Relaxed surfaces of Mo3NiB3 (Cmcm)

Miller indices refer to the conventional cell with roughly a = 3.2 Å, b = 8.5 Å, c = 10.8 Å. A slab's termination, or an adsorbate's site, needn't be the most stable one. Unless it was free, the lattice is the bulk crystal's, which may come from another functional.

A (010) slab with B4Mo10 beyond the crystal's formula (B28Mo34Ni8), relaxed in r2SCAN:
70
Lattice="3.1771 0 0 0 21.461 0 0 0 27.2052" pbc="T T F"
Mo 0 13.408 7.548
Mo 1.589 11.959 9.082
Mo 1.589 14.868 9.081
Mo 1.589 1.107 9.165
Mo 1.589 4.259 9.17
B 1.589 8.036 9.266
B 1.589 18.792 9.261
B 0 2.682 9.642
Mo 0 6.508 9.713
Mo 0 9.533 9.686
Mo 0 17.298 9.686
Mo 0 20.316 9.708
B 0 13.413 9.836
B 0 1.143 10.718
B 0 4.222 10.725
B 0 11.824 10.771
B 0 15 10.766
Mo 1.589 2.679 11.5
Ni 1.589 5.375 11.512
Mo 1.589 8.06 11.545
Ni 1.589 10.717 11.49
Mo 1.589 13.414 11.533
Ni 1.589 16.111 11.483
Mo 1.589 18.765 11.544
Ni 1.589 21.445 11.503
B 0 6.479 12.21
B 0 9.611 12.204
B 0 17.218 12.215
B 0 20.345 12.222
B 0 8.042 13.241
B 0 18.786 13.248
Mo 0 1.158 13.276
Mo 0 4.197 13.282
Mo 0 11.887 13.278
Mo 0 14.947 13.272
Mo 1.589 6.514 13.933
Mo 1.589 9.574 13.927
Mo 1.589 17.264 13.924
Mo 1.589 20.303 13.929
B 1.589 2.675 13.957
B 1.589 13.419 13.964
B 1.589 1.116 14.984
B 1.589 4.243 14.991
B 1.589 11.85 15.001
B 1.589 14.982 14.995
Ni 0 0.016 15.702
Mo 0 2.695 15.661
Ni 0 5.349 15.723
Mo 0 8.047 15.672
Ni 0 10.744 15.716
Mo 0 13.401 15.66
Ni 0 16.086 15.693
Mo 0 18.782 15.706
B 1.589 6.46 16.439
B 1.589 9.637 16.434
B 1.589 17.239 16.48
B 1.589 20.318 16.487
B 1.589 8.047 17.369
Mo 1.589 1.145 17.497
Mo 1.589 4.163 17.519
Mo 1.589 11.928 17.519
Mo 1.589 14.953 17.492
B 1.589 18.779 17.563
B 0 2.669 17.944
B 0 13.425 17.94
Mo 0 17.202 18.036
Mo 0 20.354 18.04
Mo 0 6.593 18.124
Mo 0 9.502 18.123
Mo 1.589 8.053 19.657
